Relaxed structures from a DFT study of interstitial N at the Σ3 (112)[1-10] symmetric tilt grain boundary in CsCl-type RhAl

They can include metastable forms and reference structures, such as a clean host or a free molecule. Learned potentials proposed many of the starting structures, and made any amorphous part.

A periodic cell (Al96NRh96), relaxed in r2SCAN with the first 24 atoms held:
193
Lattice="8.4246 5.159 0 -8.4246 5.159 0 0 0 29.5467" pbc="T T T"
Rh -2.107 2.631 0
Rh 2.106 2.631 0
Al -6.319 5.204 0
Al -2.106 5.204 0
Al 2.106 5.204 0
Al 6.318 5.204 0
Rh -2.106 7.79 0
Rh 2.106 7.79 0
Al 0 1.769 1.339
Al -4.212 6.928 1.339
Al 0 6.928 1.339
Al 4.212 6.928 1.339
Rh -4.213 4.329 1.374
Rh 0 4.329 1.374
Rh 4.213 4.329 1.374
Rh 0 9.488 1.374
Al 0 1.769 28.207
Rh -4.213 4.329 28.173
Rh 0 4.329 28.173
Rh 4.213 4.329 28.173
Al -4.212 6.928 28.207
Al 0 6.928 28.207
Al 4.212 6.928 28.207
Rh 0 9.488 28.173
Al -2.107 3.46 2.477
Al 2.106 3.462 2.476
Rh -6.319 6.055 2.505
Rh -2.107 6.053 2.505
Rh 2.106 6.055 2.504
Rh 6.317 6.055 2.505
Al -2.107 8.62 2.476
Al 2.106 8.62 2.477
Al -0.002 0.018 3.717
Al -4.214 5.178 3.721
Al -0.002 5.178 3.721
Al 4.21 5.18 3.721
Rh -4.215 2.593 3.77
Rh -0.003 2.592 3.767
Rh 4.211 2.592 3.767
Rh -0.003 7.751 3.766
Al -2.11 1.729 4.935
Al 2.105 1.731 4.932
Rh -6.321 4.313 4.946
Rh -2.108 4.311 4.946
Rh 2.103 4.32 4.936
Rh 6.314 4.312 4.943
Al -2.108 6.885 4.934
Al 2.104 6.889 4.938
Rh -0.004 0.858 6.155
Al -4.219 3.451 6.169
Al -0.002 3.453 6.161
Al 4.209 3.452 6.161
Rh -4.211 6.019 6.163
Rh -0.004 6.024 6.163
Rh 4.209 6.024 6.167
Al -0.003 8.602 6.153
Rh 2.106 2.603 7.34
Rh -2.113 2.583 7.371
Al -6.315 5.168 7.37
Al -2.111 5.159 7.38
Al 2.103 5.167 7.374
Al 6.313 5.16 7.368
Rh -2.115 7.734 7.37
Rh 2.103 7.743 7.378
Al -0.021 1.718 8.547
Rh -4.212 4.296 8.597
Rh -0.003 4.312 8.577
Rh 4.212 4.306 8.584
Al -4.218 6.875 8.585
Al -0.003 6.866 8.588
Al 4.202 6.884 8.592
Rh -0.006 9.442 8.563
Rh -6.316 6.077 9.713
Al -2.102 3.432 9.828
Al 2.134 3.475 9.811
Rh -2.111 5.999 9.815
Rh 2.111 6.019 9.817
Rh 6.299 6.01 9.799
Al -2.127 8.563 9.801
Al 2.106 8.6 9.834
Rh 0.02 2.603 10.942
Al -0.194 10.133 10.932
Al 0.004 5.122 11.044
Al 4.218 5.15 11.05
Rh -4.197 7.732 11.001
Rh 0.006 7.689 10.998
Rh 4.218 7.733 11.004
Al -4.207 5.146 11.064
N 1.096 0.818 11.648
Al -2.089 1.686 12.304
Rh -2.092 4.248 12.277
Rh 6.317 4.248 12.272
Rh 2.127 4.291 12.279
Al -2.089 6.842 12.299
Al 2.124 6.862 12.319
Rh -6.307 4.204 12.394
Al 2.319 1.848 12.455
Rh -4.147 5.982 13.441
Rh 0.016 5.963 13.415
Rh 4.239 5.993 13.415
Rh 0.015 0.74 13.498
Al -4.188 3.379 13.457
Al 0.018 3.374 13.452
Al 4.263 3.417 13.48
Al -0.009 8.479 13.462
Rh -2.088 2.535 14.791
Rh 2.127 2.548 14.833
Al -6.263 5.112 14.849
Al -2.068 5.107 14.805
Al 2.131 5.122 14.801
Al 6.345 5.115 14.798
Rh -2.075 7.685 14.806
Rh 2.138 7.664 14.834
Al -4.184 3.389 16.137
Al 0.018 3.408 16.141
Al 0.03 8.565 16.136
Rh 0.021 0.859 16.192
Al 4.241 3.393 16.151
Rh -4.183 5.992 16.187
Rh 0.022 5.996 16.174
Rh 4.244 5.987 16.17
Al -2.087 1.707 17.281
Al 2.131 1.703 17.295
Rh -6.294 4.268 17.319
Rh -2.084 4.269 17.314
Rh 2.13 4.271 17.315
Rh 6.345 4.272 17.308
Al -2.078 6.864 17.283
Al 2.131 6.858 17.286
Al -8.404 5.147 18.529
Al -4.19 5.145 18.53
Al 0.021 5.148 18.524
Al 4.234 5.147 18.523
Rh -4.191 2.572 18.573
Rh 0.021 2.575 18.578
Rh -4.189 7.732 18.577
Rh 0.022 7.733 18.572
Al -2.087 3.437 19.741
Al 2.125 3.438 19.741
Al -2.086 8.597 19.74
Al 2.125 8.595 19.744
Rh -6.299 6.011 19.754
Rh -2.087 6.013 19.752
Rh 2.125 6.013 19.75
Rh 6.337 6.012 19.75
Al 0.016 1.716 20.968
Rh -4.196 4.302 20.97
Rh 0.016 4.303 20.969
Rh 4.228 4.303 20.969
Al -4.195 6.875 20.969
Al 0.016 6.875 20.967
Al 4.229 6.875 20.967
Rh 0.016 9.461 20.97
Rh -2.093 2.582 22.177
Rh 2.119 2.582 22.177
Al -6.305 5.162 22.178
Al -2.092 5.162 22.177
Al 2.12 5.162 22.177
Al 6.332 5.162 22.176
Rh -2.093 7.742 22.177
Rh 2.12 7.741 22.178
Rh 0.011 0.862 23.385
Al -4.201 3.449 23.386
Al 0.011 3.449 23.385
Al 4.223 3.449 23.385
Rh -4.202 6.021 23.385
Rh 0.011 6.021 23.384
Rh 4.223 6.021 23.384
Al 0.01 8.608 23.386
Al -2.098 1.728 24.613
Al 2.114 1.728 24.613
Rh -6.311 4.312 24.603
Rh -2.098 4.312 24.603
Rh 2.114 4.311 24.602
Rh 6.326 4.312 24.603
Al -2.098 6.887 24.613
Al 2.114 6.886 24.613
Al 0.005 0.018 25.827
Rh -4.207 2.592 25.779
Rh 0.005 2.592 25.778
Rh 4.218 2.592 25.778
Al -4.207 5.178 25.827
Al 0.006 5.177 25.826
Al 4.218 5.177 25.827
Rh 0.005 7.751 25.778
Rh -6.316 6.054 27.042
Rh -2.103 6.054 27.041
Rh 2.109 6.054 27.041
Rh 6.321 6.054 27.041
Al -2.104 3.461 27.071
Al 2.109 3.461 27.071
Al -2.104 8.62 27.071
Al 2.108 8.62 27.071

A periodic cell (Al96NRh96), relaxed in r2SCAN with the first 24 atoms held:
193
Lattice="8.4246 5.159 0 -8.4246 5.159 0 0 0 29.5467" pbc="T T T"
Rh -2.107 2.631 0
Rh 2.106 2.631 0
Al -6.319 5.204 0
Al -2.106 5.204 0
Al 2.106 5.204 0
Al 6.318 5.204 0
Rh -2.106 7.79 0
Rh 2.106 7.79 0
Al 0 1.769 1.339
Al -4.212 6.928 1.339
Al 0 6.928 1.339
Al 4.212 6.928 1.339
Rh -4.213 4.329 1.374
Rh 0 4.329 1.374
Rh 4.213 4.329 1.374
Rh 0 9.488 1.374
Al 0 1.769 28.207
Rh -4.213 4.329 28.173
Rh 0 4.329 28.173
Rh 4.213 4.329 28.173
Al -4.212 6.928 28.207
Al 0 6.928 28.207
Al 4.212 6.928 28.207
Rh 0 9.488 28.173
Al -2.106 3.462 2.476
Al 2.107 3.462 2.473
Rh -6.317 6.054 2.503
Rh -2.105 6.055 2.505
Rh 2.107 6.056 2.503
Rh 6.32 6.056 2.505
Al -2.105 8.621 2.477
Al 2.107 8.62 2.478
Al 0.002 0.019 3.72
Al -4.21 5.178 3.72
Al 0.001 5.181 3.72
Al 4.216 5.181 3.72
Rh -4.21 2.595 3.769
Rh 0.001 2.593 3.767
Rh 4.215 2.594 3.767
Rh 0.002 7.753 3.768
Al -2.102 1.73 4.936
Al 2.109 1.727 4.924
Rh -6.315 4.315 4.947
Rh -2.104 4.315 4.945
Rh 2.11 4.316 4.936
Rh 6.323 4.315 4.945
Al -2.104 6.889 4.936
Al 2.109 6.891 4.934
Rh 0.006 0.862 6.163
Al -4.208 3.451 6.167
Al 0.001 3.453 6.159
Al 4.22 3.454 6.159
Rh -4.209 6.021 6.163
Rh 0 6.027 6.162
Rh 4.221 6.027 6.162
Al 0.005 8.61 6.167
Al 2.111 5.186 7.346
Rh -2.099 2.582 7.374
Rh 2.112 2.582 7.351
Al -6.313 5.158 7.38
Al -2.109 5.165 7.376
Al 6.333 5.165 7.376
Rh -2.102 7.742 7.374
Rh 2.111 7.744 7.375
Al -0.006 1.715 8.575
Rh -4.195 4.29 8.588
Rh -0.007 4.309 8.578
Rh 4.231 4.31 8.578
Al -4.192 6.874 8.572
Al 0.002 6.879 8.592
Al 4.223 6.879 8.592
Rh -0.005 9.451 8.59
Al 2.112 3.588 9.615
Al -2.105 3.433 9.828
Rh -6.306 5.952 9.781
Rh -2.09 6.002 9.813
Rh 2.113 6.035 9.815
Rh 6.317 6.001 9.814
Al -2.094 8.591 9.828
Al 2.113 8.6 9.827
Rh -0.059 2.559 11.016
Al -0.007 5.158 11.049
Al 4.23 5.155 11.049
Rh -4.139 7.712 11.012
Rh 0.012 7.722 11.006
Rh 4.216 7.721 11.007
N 2.113 2.532 11.069
Al -4.192 5.112 11.071
Al -0.005 10.274 11.07
Al -2.104 1.69 12.304
Rh -6.312 4.227 12.288
Rh -2.103 4.256 12.283
Rh 2.109 4.304 12.335
Rh 6.327 4.255 12.281
Al -2.094 6.848 12.304
Al 2.113 6.835 12.316
Al 2.113 1.531 12.564
Rh -0.027 0.797 13.443
Rh -4.171 5.956 13.444
Rh -0.009 5.989 13.423
Rh 4.237 5.987 13.422
Al -4.199 3.368 13.455
Al -0.014 3.375 13.488
Al 4.238 3.374 13.485
Al 0.001 8.527 13.454
Rh -2.098 2.52 14.807
Rh 2.114 2.534 14.836
Al -6.309 5.086 14.839
Al -2.083 5.103 14.806
Al 2.115 5.115 14.799
Al 6.312 5.103 14.807
Rh -2.098 7.681 14.806
Rh 2.115 7.677 14.804
Al -4.204 3.387 16.136
Al 0.006 8.547 16.135
Rh 0.005 0.825 16.19
Al 0.004 3.385 16.155
Al 4.222 3.385 16.153
Rh -4.202 5.985 16.19
Rh 0.011 5.984 16.174
Rh 4.216 5.984 16.174
Al -2.103 1.694 17.282
Al 2.113 1.69 17.294
Rh -6.312 4.255 17.317
Rh -2.099 4.259 17.313
Rh 2.112 4.26 17.317
Rh 6.325 4.259 17.313
Al -2.096 6.853 17.282
Al 2.113 6.851 17.28
Al -4.206 5.136 18.529
Al 0.006 5.138 18.525
Al 4.218 5.138 18.525
Al 0.005 10.295 18.529
Rh 0.005 2.564 18.581
Rh -4.205 7.723 18.58
Rh 0.007 7.722 18.572
Rh 4.218 7.722 18.572
Al -2.102 3.429 19.742
Al 2.111 3.429 19.742
Al -2.1 8.588 19.742
Al 2.111 8.586 19.744
Rh -6.313 6.002 19.754
Rh -2.1 6.004 19.751
Rh 2.111 6.004 19.751
Rh 6.323 6.004 19.751
Al 0.004 1.708 20.97
Rh -4.207 4.295 20.97
Rh 0.004 4.296 20.97
Rh 4.217 4.296 20.97
Al -4.207 6.867 20.97
Al 0.005 6.868 20.967
Al 4.217 6.868 20.967
Rh 0.004 9.454 20.97
Rh -2.103 2.576 22.178
Rh 2.11 2.576 22.178
Al -6.315 5.155 22.178
Al -2.102 5.156 22.177
Al 2.11 5.156 22.177
Al 6.322 5.156 22.177
Rh -2.103 7.735 22.177
Rh 2.11 7.735 22.178
Rh 0.003 0.857 23.385
Al -4.209 3.444 23.386
Al 0.003 3.444 23.386
Al 4.215 3.444 23.386
Rh -4.209 6.016 23.385
Rh 0.003 6.016 23.384
Rh 4.215 6.016 23.385
Al 0.003 8.602 23.386
Al -2.104 1.724 24.613
Al 2.108 1.724 24.613
Rh -6.316 4.308 24.603
Rh -2.104 4.308 24.603
Rh 2.108 4.308 24.603
Rh 6.32 4.308 24.603
Al -2.104 6.883 24.613
Al 2.108 6.883 24.613
Al 0.002 0.015 25.827
Rh -4.211 2.589 25.779
Rh 0.001 2.589 25.779
Rh 4.213 2.589 25.779
Al -4.211 5.175 25.827
Al 0.002 5.175 25.827
Al 4.214 5.175 25.827
Rh 0.001 7.748 25.778
Rh -6.318 6.053 27.041
Rh -2.105 6.053 27.041
Rh 2.107 6.053 27.041
Rh 6.319 6.052 27.041
Al -2.106 3.459 27.072
Al 2.107 3.459 27.071
Al -2.105 8.618 27.071
Al 2.107 8.618 27.071

A slab (Al96NRh96), relaxed in r2SCAN with the first 24 atoms held:
193
Lattice="8.4246 5.159 0 -8.4246 5.159 0 0 0 41.01" pbc="T T F"
Rh -4.213 4.344 18.525
Rh 0 4.344 18.525
Rh 4.213 4.344 18.525
Rh 0 9.503 18.525
Al 0 1.785 18.557
Al -4.212 6.944 18.557
Al 0 6.944 18.557
Al 4.212 6.944 18.557
Rh -2.107 2.648 19.896
Rh 2.106 2.648 19.896
Al -6.319 5.22 19.896
Al -2.106 5.22 19.896
Al 2.106 5.22 19.896
Al 6.318 5.22 19.896
Rh -2.106 7.807 19.896
Rh 2.106 7.807 19.896
Al 0 1.784 21.236
Al -4.212 6.943 21.236
Al 0 6.943 21.236
Al 4.212 6.943 21.236
Rh -4.213 4.344 21.27
Rh 0 4.344 21.27
Rh 4.213 4.344 21.27
Rh 0 9.503 21.27
Al -4.218 3.427 6.513
Al -0.006 3.427 6.513
Al 4.206 3.427 6.513
Al -0.006 8.586 6.513
Rh -0.006 0.838 6.588
Rh -4.219 5.997 6.588
Rh -0.006 5.997 6.588
Rh 4.206 5.997 6.588
Al -2.113 1.68 7.526
Al 2.099 1.68 7.526
Al -2.113 6.838 7.526
Al 2.099 6.839 7.526
Rh -6.325 4.236 7.651
Rh -2.112 4.236 7.651
Rh 2.1 4.236 7.651
Rh 6.312 4.236 7.651
Rh -0.008 2.573 8.915
Al -4.22 5.158 8.858
Al -0.008 5.158 8.858
Al 4.205 5.158 8.858
Al 8.417 5.158 8.858
Rh -4.22 7.732 8.915
Rh -0.008 7.732 8.915
Rh 4.204 7.732 8.915
Al -2.114 3.445 10.038
Al 2.099 3.445 10.038
Al -2.114 8.604 10.038
Al 2.099 8.604 10.038
Rh -6.326 6.028 10.101
Rh -2.114 6.028 10.101
Rh 2.099 6.028 10.101
Rh 6.311 6.028 10.101
Al -0.007 1.726 11.295
Rh -4.219 4.305 11.304
Rh -0.007 4.305 11.305
Rh 4.205 4.305 11.305
Al -4.219 6.885 11.295
Al -0.007 6.885 11.295
Al 4.206 6.885 11.295
Rh -0.007 9.464 11.305
Rh -2.112 2.603 12.522
Rh 2.1 2.603 12.522
Al -6.324 5.175 12.501
Al -2.112 5.175 12.501
Al 2.1 5.175 12.501
Al 6.313 5.175 12.501
Rh -2.112 7.762 12.522
Rh 2.1 7.762 12.522
Rh -0.005 0.877 13.721
Al -4.217 3.464 13.721
Al -0.005 3.464 13.721
Al 4.207 3.464 13.721
Rh -4.217 6.036 13.721
Rh -0.005 6.036 13.721
Rh 4.207 6.036 13.721
Al -0.005 8.623 13.721
Al -2.11 1.745 14.948
Al 2.103 1.745 14.948
Rh -6.322 4.332 14.946
Rh -2.11 4.331 14.945
Rh 2.103 4.332 14.946
Rh 6.315 4.331 14.945
Al -2.11 6.904 14.948
Al 2.102 6.904 14.948
Rh -4.215 2.608 16.123
Rh -0.002 2.608 16.123
Rh 4.21 2.608 16.123
Rh -0.002 7.767 16.123
Al -0.003 0.035 16.169
Al -4.215 5.194 16.169
Al -0.003 5.194 16.169
Al 4.21 5.194 16.169
Al -2.107 3.477 17.413
Al 2.105 3.477 17.414
Rh -6.32 6.07 17.387
Rh -2.108 6.07 17.387
Rh 2.105 6.07 17.387
Rh 6.317 6.07 17.387
Al -2.107 8.636 17.414
Al 2.105 8.636 17.413
Al -2.107 3.476 22.377
Al 2.106 3.476 22.377
Rh -6.32 6.07 22.406
Rh -2.108 6.069 22.407
Rh 2.105 6.07 22.406
Rh 6.317 6.07 22.407
Al -2.107 8.636 22.378
Al 2.105 8.636 22.378
Al -0.003 0.035 23.626
Al -4.215 5.194 23.625
Al -0.002 5.193 23.623
Al 4.211 5.194 23.625
Rh -4.214 2.609 23.671
Rh -0.002 2.608 23.672
Rh 4.21 2.609 23.672
Rh -0.002 7.769 23.669
Al -2.109 1.743 24.843
Al 2.103 1.743 24.843
Al -2.11 6.903 24.84
Al 2.104 6.903 24.84
Rh -6.321 4.328 24.851
Rh -2.11 4.327 24.852
Rh 2.103 4.327 24.851
Rh 6.315 4.328 24.851
Rh -0.004 0.881 26.074
Al -4.215 3.466 26.077
Al -0.004 3.463 26.071
Al 4.207 3.466 26.077
Rh -4.218 6.039 26.07
Rh -0.004 6.04 26.066
Rh 4.209 6.039 26.07
Al -0.004 8.626 26.072
Rh -2.111 2.597 27.283
Rh 2.1 2.597 27.283
Al -6.322 5.178 27.285
Al -2.113 5.175 27.28
Al 2.102 5.175 27.28
Al 6.311 5.178 27.285
Rh -2.114 7.755 27.275
Rh 2.103 7.755 27.276
Al -0.006 1.734 28.522
Rh -4.216 4.317 28.494
Rh -0.007 4.316 28.481
Rh 4.204 4.316 28.494
Al -4.221 6.89 28.508
Al -0.006 6.894 28.498
Al 4.208 6.89 28.508
Rh -0.007 9.482 28.482
Al -2.105 3.442 29.733
Al 2.091 3.442 29.733
Rh -6.318 6.027 29.706
Rh -2.119 6.021 29.691
Rh 2.105 6.02 29.691
Rh 6.304 6.028 29.706
Al -2.115 8.606 29.705
Al 2.1 8.606 29.705
Rh -0.007 2.576 30.93
Rh 4.205 2.583 30.909
Al -0.008 5.15 30.918
Rh 4.205 7.741 30.909
Rh -0.007 7.768 30.87
Al -0.007 0.01 30.958
Al -4.202 5.163 30.996
Al 4.188 5.162 30.995
Rh -6.313 4.3 32.082
Rh -2.089 4.291 32.118
Rh 2.073 4.291 32.116
Rh 6.297 4.301 32.083
Al -2.136 6.883 32.124
Al 2.123 6.883 32.125
Al -2.141 1.71 32.174
Al 2.126 1.709 32.175
Rh -0.006 6.103 33.171
Rh -0.008 0.784 33.345
Rh -4.143 5.908 33.407
Rh 4.13 5.905 33.405
Al -0.007 8.592 33.42
Al -4.194 3.385 33.466
Al 4.181 3.385 33.468
Al -0.007 3.355 33.552
Rh -2.124 7.719 34.396
Rh 2.112 7.724 34.396
Rh -2.174 2.443 34.452
Rh 2.162 2.444 34.453
Al -6.306 5.107 34.501
Al 6.289 5.105 34.503
Al -1.863 5.103 34.616
Al 1.858 5.107 34.612
N 0 4.758 34.899

A slab (Al96NRh96), relaxed in r2SCAN with the first 24 atoms held:
193
Lattice="8.4246 5.159 0 -8.4246 5.159 0 0 0 41.01" pbc="T T F"
Rh -4.213 4.344 18.525
Rh 0 4.344 18.525
Rh 4.213 4.344 18.525
Rh 0 9.503 18.525
Al 0 1.785 18.557
Al -4.212 6.944 18.557
Al 0 6.944 18.557
Al 4.212 6.944 18.557
Rh -2.107 2.648 19.896
Rh 2.106 2.648 19.896
Al -6.319 5.22 19.896
Al -2.106 5.22 19.896
Al 2.106 5.22 19.896
Al 6.318 5.22 19.896
Rh -2.106 7.807 19.896
Rh 2.106 7.807 19.896
Al 0 1.784 21.236
Al -4.212 6.943 21.236
Al 0 6.943 21.236
Al 4.212 6.943 21.236
Rh -4.213 4.344 21.27
Rh 0 4.344 21.27
Rh 4.213 4.344 21.27
Rh 0 9.503 21.27
Al -4.217 3.422 6.513
Al -0.005 3.422 6.513
Al 4.207 3.422 6.513
Al -0.005 8.581 6.513
Rh -0.005 0.832 6.587
Rh -4.218 5.991 6.587
Rh -0.005 5.991 6.587
Rh 4.207 5.991 6.587
Al -2.112 1.674 7.526
Al 2.1 1.674 7.526
Al -2.112 6.833 7.526
Al 2.1 6.833 7.526
Rh -6.324 4.23 7.651
Rh -2.111 4.23 7.651
Rh 2.101 4.23 7.651
Rh 6.313 4.23 7.651
Rh -0.007 2.568 8.915
Al -4.219 5.153 8.858
Al -0.007 5.153 8.858
Al 4.206 5.153 8.858
Rh -4.219 7.727 8.915
Rh -0.007 7.726 8.915
Rh 4.205 7.727 8.915
Al -0.007 10.312 8.858
Al -2.113 3.439 10.038
Al 2.099 3.439 10.038
Al -2.113 8.598 10.038
Al 2.099 8.598 10.038
Rh -6.325 6.022 10.101
Rh -2.113 6.022 10.101
Rh 2.099 6.022 10.101
Rh 6.312 6.022 10.101
Al -0.006 1.721 11.295
Rh -4.218 4.3 11.304
Rh -0.006 4.3 11.304
Rh 4.206 4.3 11.304
Al -4.218 6.88 11.295
Al -0.006 6.88 11.295
Al 4.206 6.88 11.295
Rh -0.006 9.459 11.304
Rh -2.112 2.599 12.522
Rh 2.101 2.599 12.522
Al -6.324 5.171 12.501
Al -2.111 5.171 12.501
Al 2.101 5.171 12.501
Al 6.313 5.171 12.501
Rh -2.112 7.758 12.522
Rh 2.101 7.758 12.522
Rh -0.004 0.874 13.721
Al -4.217 3.461 13.721
Al -0.004 3.461 13.721
Al 4.208 3.461 13.721
Rh -4.217 6.033 13.721
Rh -0.004 6.033 13.721
Rh 4.208 6.033 13.721
Al -0.004 8.62 13.721
Al -2.109 1.742 14.948
Al 2.103 1.743 14.948
Rh -6.322 4.329 14.945
Rh -2.109 4.329 14.945
Rh 2.103 4.329 14.946
Rh 6.315 4.329 14.945
Al -2.109 6.901 14.948
Al 2.103 6.902 14.948
Rh -4.214 2.606 16.123
Rh -0.002 2.606 16.123
Rh 4.21 2.606 16.123
Rh -0.002 7.765 16.123
Al -0.002 0.033 16.169
Al -4.215 5.192 16.169
Al -0.002 5.192 16.169
Al 4.21 5.192 16.169
Al -2.107 3.476 17.413
Al 2.105 3.476 17.414
Rh -6.319 6.069 17.387
Rh -2.107 6.069 17.387
Rh 2.105 6.069 17.387
Rh 6.317 6.069 17.387
Al -2.107 8.635 17.414
Al 2.105 8.635 17.413
Al -2.107 3.476 22.377
Al 2.105 3.476 22.378
Rh -6.32 6.069 22.407
Rh -2.107 6.069 22.407
Rh 2.105 6.069 22.407
Rh 6.317 6.069 22.407
Al -2.107 8.635 22.377
Al 2.105 8.635 22.377
Al -0.003 0.034 23.625
Al -4.215 5.193 23.624
Al -0.002 5.193 23.625
Al 4.21 5.193 23.624
Rh -4.215 2.609 23.67
Rh -0.002 2.608 23.673
Rh 4.21 2.608 23.672
Rh -0.002 7.768 23.671
Al -2.109 1.743 24.841
Al 2.103 1.743 24.843
Al -2.11 6.902 24.84
Al 2.102 6.902 24.84
Rh -6.322 4.327 24.852
Rh -2.109 4.327 24.851
Rh 2.103 4.327 24.852
Rh 6.315 4.327 24.851
Rh -0.005 0.878 26.076
Al -4.217 3.465 26.073
Al -0.004 3.465 26.075
Al 4.208 3.465 26.073
Rh -4.217 6.039 26.071
Rh -0.004 6.038 26.071
Rh 4.207 6.04 26.068
Al -0.005 8.623 26.074
Rh -2.112 2.597 27.279
Rh 2.1 2.599 27.284
Al -6.325 5.177 27.281
Al -2.11 5.176 27.282
Al 2.1 5.176 27.284
Al 6.312 5.176 27.282
Rh -2.111 7.754 27.279
Rh 2.1 7.754 27.28
Al -0.008 1.736 28.514
Rh -4.22 4.318 28.487
Rh -0.005 4.318 28.491
Rh 4.205 4.32 28.488
Al -4.217 6.892 28.504
Al -0.007 6.889 28.511
Al 4.204 6.89 28.504
Rh -0.008 9.472 28.495
Al -2.111 3.444 29.715
Al 2.101 3.449 29.732
Rh -6.328 6.03 29.695
Rh -2.109 6.019 29.703
Rh 2.097 6.027 29.706
Rh 6.307 6.026 29.7
Al -2.113 8.6 29.711
Al 2.096 8.603 29.709
Rh -4.224 2.587 30.902
Rh -0.014 2.588 30.92
Rh -4.208 7.736 30.897
Rh -0.009 7.742 30.92
Al -4.217 5.164 30.957
Al -0.001 5.157 30.973
Al 4.193 5.155 30.963
Al 8.409 5.167 30.955
Al 2.092 1.722 32.142
Rh -6.337 4.311 32.071
Rh -2.108 4.293 32.106
Rh 2.107 4.292 32.098
Rh 6.304 4.295 32.085
Al -2.124 1.719 32.153
Al -2.09 6.875 32.158
Al 2.105 6.885 32.164
Rh -0.031 0.785 33.338
Rh 4.193 5.948 33.349
Rh -4.216 5.971 33.328
Rh 0.033 5.964 33.331
Al -4.238 3.424 33.409
Al 4.21 3.398 33.446
Al -0.12 3.345 33.544
Al -0.015 8.546 33.473
Rh -2.233 2.543 34.442
Rh 2.124 2.554 34.401
Rh -2.129 7.726 34.423
Rh 2.127 7.816 34.421
Al 6.285 5.136 34.494
Al -6.303 5.207 34.474
Al -2.152 5.165 34.502
Al 2.229 5.353 34.681
N 0.875 4.158 34.886
